Relaxed surfaces of Ta5Pt5Ni21Te10 (I4)

Miller indices refer to the conventional cell with roughly a = 8.4 Å, c = 19.2 Å. A slab's termination, or an adsorbate's site, needn't be the most stable one. Unless it was free, the lattice is the bulk crystal's, which may come from another functional.

A (301) slab (84 Ni, 20 Pt, 20 Ta and 40 Te atoms), relaxed in r2SCAN with the first 66 atoms held:
164
Lattice="8.545 0 0 -4.2725 29.2123 0 0 0 25.9787" pbc="T T F"
Te -1.73 12.459 10.848
Ni 5.974 1.012 10.891
Ni 0 7.136 10.914
Pt 0.86 18.681 10.896
Te 3.416 24.944 10.963
Ta 4.272 8.93 11.179
Ni 5.145 20.447 11.162
Ni -0.866 26.557 11.192
Ni 0 10.676 11.437
Te 0.843 22.118 11.38
Te 1.716 5.386 11.521
Ni 2.566 16.779 11.465
Pt 3.413 28.335 11.454
Ni 3.4 0.891 11.711
Ni 4.272 12.477 11.704
Ta -1.708 18.553 11.744
Ni 5.976 7.022 11.756
Te 7.702 2.553 11.985
Pt 1.707 8.776 12.025
Ni 2.571 20.326 11.982
Ni -3.423 26.454 12.048
Te 4.272 15.019 12.08
Ni 6.017 10.536 12.295
Ni 0 16.665 12.323
Ta 0.849 28.208 12.303
Ni 0.869 0.764 12.528
Te 1.73 12.212 12.517
Ni 3.423 6.897 12.601
Pt 4.272 18.427 12.583
Te -1.716 24.695 12.644
Ni 0 20.205 12.846
Ta -0.849 8.65 12.864
Ni 2.569 26.329 12.893
Te 4.272 21.823 13.085
Pt -1.707 28.086 13.143
Te 5.129 5.138 13.203
Ni 3.404 10.408 13.161
Ni 5.979 16.526 13.177
Ni 6.801 0.636 13.394
Ta 1.708 18.305 13.423
Ni 0.866 6.748 13.45
Te 2.543 2.305 13.666
Pt 5.132 8.527 13.714
Ni -2.571 20.07 13.709
Ni 0 26.194 13.732
Te -0.857 14.79 13.781
Ni 0.873 10.293 13.979
Ni 3.407 16.403 14.009
Ta 4.272 27.989 13.997
Te 5.116 11.964 14.198
Ni 4.272 0.522 14.255
Ni 6.838 6.625 14.282
Pt -0.86 18.181 14.272
Te 1.716 24.444 14.339
Ni 0 2.323 14.521
Ni 3.4 19.949 14.529
Ta 2.565 8.399 14.562
Ni -2.569 26.081 14.573
Ni 6.843 10.171 14.799
Te -0.843 21.612 14.803
Pt 1.707 27.834 14.843
Te 0 4.865 14.897
Ni 0.849 16.3 14.866
Ni 1.744 0.382 15.113
Ni 4.272 6.511 15.141
Ta 5.121 18.054 15.121
Te -0.983 11.365 6.454
Te 0.844 21.491 7.116
Ni 0.192 9.355 7.187
Te -3.52 26.332 7.193
Te 1.807 7.435 7.461
Pt 2.416 19.215 7.568
Te 0.486 2.14 7.801
Ta 6.204 9.412 7.925
Ni -1.497 20.878 7.937
Ni 0.896 27.448 7.956
Ni 4.956 0.782 8.105
Pt -3.427 28.766 8.094
Ni 3.971 17.414 8.162
Ni 1.551 11.125 8.26
Te 6.024 16.153 8.295
Ni -0.803 7.539 8.451
Ta 0.027 19.078 8.496
Pt 3.551 9.291 8.627
Ni 4.33 20.646 8.651
Ni -1.73 26.882 8.791
Ni 6.781 2.175 8.881
Ni 1.707 17.2 8.929
Ta 2.646 28.864 8.921
Ni -0.8 11.019 8.971
Te 3.446 12.527 9.036
Ni -0.178 22.723 9.118
Te 0.07 25.217 9.086
Ni 2.497 1.181 9.197
Ni 5.19 7.45 9.244
Pt -2.518 18.837 9.187
Ta 0.884 9.193 9.521
Ni 1.701 20.777 9.498
Ni 4.283 26.771 9.543
Te -2.676 22.363 9.576
Te 6.786 5.616 9.697
Ni 5.196 10.886 9.714
Te 4.369 2.673 9.803
Ni -0.803 17.011 9.847
Pt -0.074 28.555 9.875
Ni 2.561 7.283 10.044
Ta 3.409 18.838 10.004
Ni 0.148 1.181 10.14
Te 0.921 15.286 10.295
Ni 1.745 26.715 10.291
Pt 6.865 9.019 10.398
Ni -0.911 20.553 10.376
Ni 2.549 10.799 10.614
Ni 5.127 16.882 10.626
Ta -2.57 28.446 10.602
Pt -0.026 8.293 15.321
Ni 0.885 19.839 15.306
Te 5.975 2.039 15.414
Te 2.609 14.503 15.519
Ni 3.392 25.955 15.459
Ni 4.283 10.028 15.693
Ni -1.722 16.193 15.678
Ta -0.825 27.707 15.712
Ni 1.687 6.428 15.914
Pt 2.536 17.948 15.875
Ni 7.651 0.243 16.019
Te 0.087 11.716 15.964
Ta 5.972 8.114 16.217
Ni -1.704 19.745 16.207
Ni 0.857 25.745 16.249
Te -3.506 24.265 16.269
Pt -3.35 27.589 16.417
Ni 1.673 9.884 16.474
Ni 4.256 16.093 16.588
Te 2.657 21.408 16.571
Ni 5.08 0.125 16.804
Ni -0.857 6.313 16.797
Ta 0.015 17.757 16.849
Ni -1.679 25.691 17.022
Te 3.417 4.929 17.061
Pt 3.304 8.012 17.123
Ni 4.153 19.498 17.1
Ni 0.195 21.663 17.112
Te 0.873 1.616 17.243
Ni -0.938 9.856 17.224
Ni 1.656 15.975 17.317
Ta 2.44 27.465 17.336
Ni -1.585 29.158 17.535
Ni 5.383 6.26 17.606
Pt -2.585 17.813 17.613
Ta 0.649 8.003 17.82
Ni 1.659 19.447 17.813
Ni -0.77 15.844 17.944
Te -0.016 24.092 17.901
Ni 4.26 26.02 17.984
Pt -0.002 27.315 18.146
Te 5.099 9.942 18.244
Ni 1.445 5.861 18.294
Ta 3.236 17.517 18.305
Ni 4.279 28.657 18.361
Ni 6.748 8.044 18.567
Te -0.765 19.896 18.621
Te 5.351 15.561 18.913
Te -0.829 5.938 19.359

A (100) slab (63 Ni, 15 Pt, 15 Ta and 30 Te atoms), relaxed in r2SCAN:
123
Lattice="8.545 0 0 0 19.2654 0 0 0 30.2923" pbc="T T F"
Ni 4.279 0.126 6.932
Te 5.966 17.428 7.349
Ta 1.91 0.05 7.692
Ni 5.741 1.895 7.762
Pt 7.766 0.077 8.275
Te 7.686 3.325 8.272
Ni 3.389 1.834 8.38
Ni 3.45 17.571 8.405
Ni 0.892 1.8 9.146
Ta 5.072 0.145 9.216
Ni 0.888 17.584 9.161
Te 2.48 15.834 9.915
Ni 6.767 17.553 9.93
Te 2.512 3.541 10.018
Ni 6.81 1.821 10.104
Pt 2.56 0.046 10.176
Te 6.975 11.532 10.169
Te 8.494 6.52 10.57
Ta 8.489 0.011 10.802
Ni 8.496 3.728 10.819
Ni 4.239 17.478 10.923
Ni 4.248 1.869 10.983
Ni 4.246 8.016 11.006
Pt 8.507 9.423 10.956
Ni 4.542 11.079 11.005
Te 6.019 15.835 11.606
Ni 1.683 17.47 11.728
Pt 5.958 0.004 11.784
Ni 1.695 1.819 11.774
Te 6.019 3.526 11.777
Ni 1.695 7.766 11.806
Ta 6.022 9.401 11.82
Ni 1.573 11.239 11.869
Te 3.428 6.128 12.435
Te 3.387 12.858 12.462
Ni 7.692 17.477 12.509
Ni 7.675 1.782 12.621
Ni 7.694 11.325 12.63
Ta 3.432 19.256 12.64
Ni 7.702 7.62 12.661
Pt 3.359 9.554 12.653
Te 0.815 3.502 13.389
Ta 0.828 9.505 13.426
Te 0.838 15.818 13.422
Ni 5.16 17.418 13.437
Pt 0.845 19.251 13.437
Ni 5.169 1.798 13.489
Ni 5.103 7.689 13.482
Ni 5.156 11.281 13.468
Ni 2.559 1.786 14.277
Te 6.796 6.045 14.342
Ni 2.571 7.694 14.276
Pt 6.832 9.488 14.33
Ni 2.518 11.344 14.307
Te 6.825 13.032 14.283
Ni 2.562 17.425 14.288
Ta 6.85 19.242 14.306
Ni 0 1.797 15.146
Te 4.272 3.438 15.146
Ni 0 7.68 15.146
Ta 4.272 9.546 15.146
Ni 0 11.331 15.146
Ni 4.272 13.172 15.146
Te 4.272 15.749 15.146
Ni 0 17.444 15.146
Pt 4.272 19.225 15.146
Ni 5.986 1.786 16.015
Te 1.749 6.045 15.95
Ni 5.974 7.694 16.016
Pt 1.713 9.488 15.962
Ni 6.027 11.344 15.985
Te 1.72 13.032 16.009
Ni 5.983 17.425 16.004
Ta 1.695 19.242 15.987
Ni 3.376 1.798 16.803
Ni 3.442 7.689 16.81
Ni 3.389 11.281 16.824
Te 7.73 3.502 16.903
Ta 7.717 9.505 16.866
Te 7.707 15.818 16.87
Ni 3.385 17.418 16.856
Pt 7.7 19.251 16.856
Ni 0.843 7.62 17.631
Pt 5.186 9.554 17.64
Ni 0.87 1.782 17.671
Ni 0.851 11.325 17.662
Ta 5.113 19.256 17.652
Te 5.158 12.858 17.831
Ni 0.853 17.477 17.784
Te 5.117 6.128 17.857
Ni 6.972 11.239 18.424
Pt 2.587 0.004 18.508
Ni 6.85 1.819 18.518
Te 2.526 3.526 18.515
Ni 6.85 7.766 18.486
Ta 2.523 9.401 18.472
Ni 6.862 17.47 18.565
Te 2.526 15.835 18.686
Ni 4.297 1.869 19.309
Ni 4.299 8.016 19.286
Pt 0.038 9.423 19.337
Ni 4.003 11.079 19.287
Ni 4.306 17.478 19.37
Ta 0.056 0.011 19.49
Ni 0.049 3.728 19.473
Te 0.051 6.52 19.722
Pt 5.985 0.046 20.116
Te 1.57 11.532 20.123
Ni 1.735 1.821 20.188
Te 6.033 3.541 20.275
Te 6.065 15.834 20.377
Ni 1.778 17.553 20.363
Ta 3.473 0.145 21.076
Ni 7.653 1.8 21.146
Ni 7.657 17.584 21.131
Ni 5.156 1.834 21.912
Ni 5.095 17.571 21.887
Pt 0.779 0.077 22.018
Te 0.859 3.325 22.02
Ni 2.804 1.895 22.53
Ta 6.635 0.05 22.6
Te 2.579 17.428 22.943
Ni 4.266 0.126 23.36

A (301) slab (84 Ni, 20 Pt, 20 Ta and 40 Te atoms), relaxed in r2SCAN with the first 66 atoms held:
164
Lattice="8.545 0 0 -4.2725 29.2123 0 0 0 25.9794" pbc="T T F"
Ni 5.145 1.388 10.853
Ni -0.866 7.498 10.883
Ta 0 19.084 10.871
Te 0.843 3.059 11.072
Pt 3.413 9.277 11.146
Ni 4.272 20.83 11.129
Te 5.989 15.54 11.213
Ni -1.707 26.933 11.156
Ni -0.873 11.045 11.402
Ni 1.704 17.176 11.447
Ni 0 22.631 11.395
Ta 2.565 28.707 11.435
Ni 2.571 1.267 11.673
Ni 5.122 7.396 11.739
Te 3.429 12.707 11.677
Pt -2.566 18.93 11.717
Te 0 25.173 11.771
Ta 0.849 9.15 11.994
Ni 1.744 20.69 11.986
Ni 4.272 26.819 12.014
Ni 5.141 10.918 12.22
Te -2.543 22.366 12.209
Te 6.829 5.637 12.336
Ni -0.849 17.051 12.293
Pt 0 28.581 12.275
Ni 0 1.147 12.538
Ni 2.569 7.271 12.585
Ta 3.424 18.804 12.556
Te 4.272 2.764 12.777
Pt 6.838 9.028 12.834
Te 0.857 15.292 12.894
Ni -0.869 20.562 12.852
Ni 1.707 26.68 12.869
Ni 2.528 10.79 13.085
Ni 5.138 16.902 13.142
Ta -2.565 28.459 13.115
Ni 5.974 1.012 13.4
Ni 0 7.136 13.423
Te -1.73 12.459 13.358
Pt 0.86 18.681 13.405
Te 3.416 24.944 13.472
Ta 4.272 8.93 13.689
Ni 5.145 20.447 13.671
Ni -0.866 26.557 13.701
Ni 0 10.676 13.947
Te 0.843 22.118 13.89
Te 1.716 5.386 14.031
Ni 2.566 16.779 13.974
Pt 3.413 28.335 13.964
Ni 3.4 0.891 14.22
Ni 4.272 12.477 14.213
Ni 5.976 7.022 14.265
Ta -1.708 18.553 14.253
Te 7.702 2.553 14.494
Pt 1.707 8.776 14.535
Ni 2.571 20.326 14.491
Te 4.272 15.019 14.589
Ni -3.423 26.454 14.557
Ni 6.017 10.536 14.804
Ni 0 16.665 14.832
Ta 0.849 28.208 14.812
Ni 0.869 0.764 15.037
Te 1.73 12.212 15.026
Ni 3.423 6.897 15.11
Pt 4.272 18.427 15.093
Te -1.716 24.695 15.153
Te 1.05 2.258 6.807
Te 3.555 11.876 7.348
Te -2.476 17.529 7.311
Ni 2.474 0.188 7.403
Te -0.176 27.485 7.442
Ni 7.197 1.8 7.604
Ni 0.875 8.211 7.677
Ta 1.955 19.54 7.695
Pt 5.11 9.657 7.811
Ni 1.128 11.289 8.086
Ni -2.84 21.419 8.127
Ni 3.476 17.705 8.185
Ta -4.205 29.176 8.234
Pt -0.747 19.454 8.34
Ni 4.262 1.607 8.389
Ni 6.762 7.914 8.451
Ni 3.405 21.169 8.639
Ta 2.653 9.532 8.672
Ni -2.501 27.368 8.669
Ni -0.091 3.614 8.782
Te -0.046 6.132 8.774
Te -0.806 22.699 8.752
Pt 1.757 29.01 8.847
Ni 6.732 11.303 8.947
Ni 0.937 17.629 8.909
Ta 5.11 19.399 9.133
Ni 1.732 1.658 9.214
Te 5.923 3.262 9.208
Ni 4.365 7.703 9.219
Te 2.48 15.754 9.426
Ni 0.938 21.043 9.366
Pt -0.006 9.524 9.52
Ni 3.44 27.208 9.538
Te -0.059 12.82 9.722
Ta -0.854 29.011 9.742
Ni 4.292 11.33 9.761
Ni -1.691 17.432 9.776
Te -3.436 25.449 9.957
Ni 7.649 1.462 10.059
Ni 1.695 7.564 10.051
Pt 2.595 19.166 10.116
Ta 5.986 9.39 10.261
Ni -1.709 20.94 10.319
Ni 0.857 27.089 10.326
Te 2.543 22.646 10.51
Te 3.449 5.882 10.606
Ni 1.71 11.162 10.589
Ni 4.256 17.267 10.65
Pt -3.389 28.83 10.662
Ni -0.007 20.245 15.32
Ta -0.851 8.668 15.376
Ni 2.639 26.342 15.456
Te 4.228 21.857 15.643
Pt -1.715 28.106 15.58
Ni 3.356 10.363 15.702
Ni 5.992 16.515 15.695
Ni 6.67 0.656 15.843
Ni 0.68 6.716 15.838
Ta 1.727 18.327 15.979
Pt 5.198 8.547 16.117
Te 5.021 5.198 16.186
Ni -2.645 20.074 16.184
Ni -0.062 26.194 16.216
Te 2.543 2.302 16.351
Te -0.839 14.788 16.38
Ni 0.853 10.333 16.453
Ni 3.421 16.358 16.498
Ta 4.295 28.131 16.544
Ni 4.283 0.491 16.77
Ni 6.892 6.7 16.766
Te 5.018 11.864 16.839
Pt -0.858 18.316 16.774
Ni 2.573 5.649 17.016
Ni 3.451 19.943 17.028
Ni -2.601 26.133 17.028
Ta 2.444 8.232 17.069
Ni -0.006 1.481 17.2
Ni 6.867 10.245 17.168
Ni 0.815 16.384 17.304
Te 1.752 24.985 17.415
Pt 1.587 27.788 17.384
Ta 5.058 18.012 17.503
Te -0.879 21.057 17.609
Ni 1.953 0.295 17.683
Ni 1.193 19.859 17.746
Ni 4.389 7.068 17.842
Pt -0.025 8.334 17.894
Ni 4.2 9.644 18.015
Ni 3.714 26.346 18.001
Ta -0.984 27.648 18.039
Ni -1.741 16.407 18.051
Te 0.357 5.741 18.169
Te 6.457 0.98 18.427
Pt 2.659 17.969 18.404
Te 2.613 15.337 18.648
Te 0.077 10.764 18.809
Ni 4.263 28.738 18.841
Te -3.006 26.639 19.662
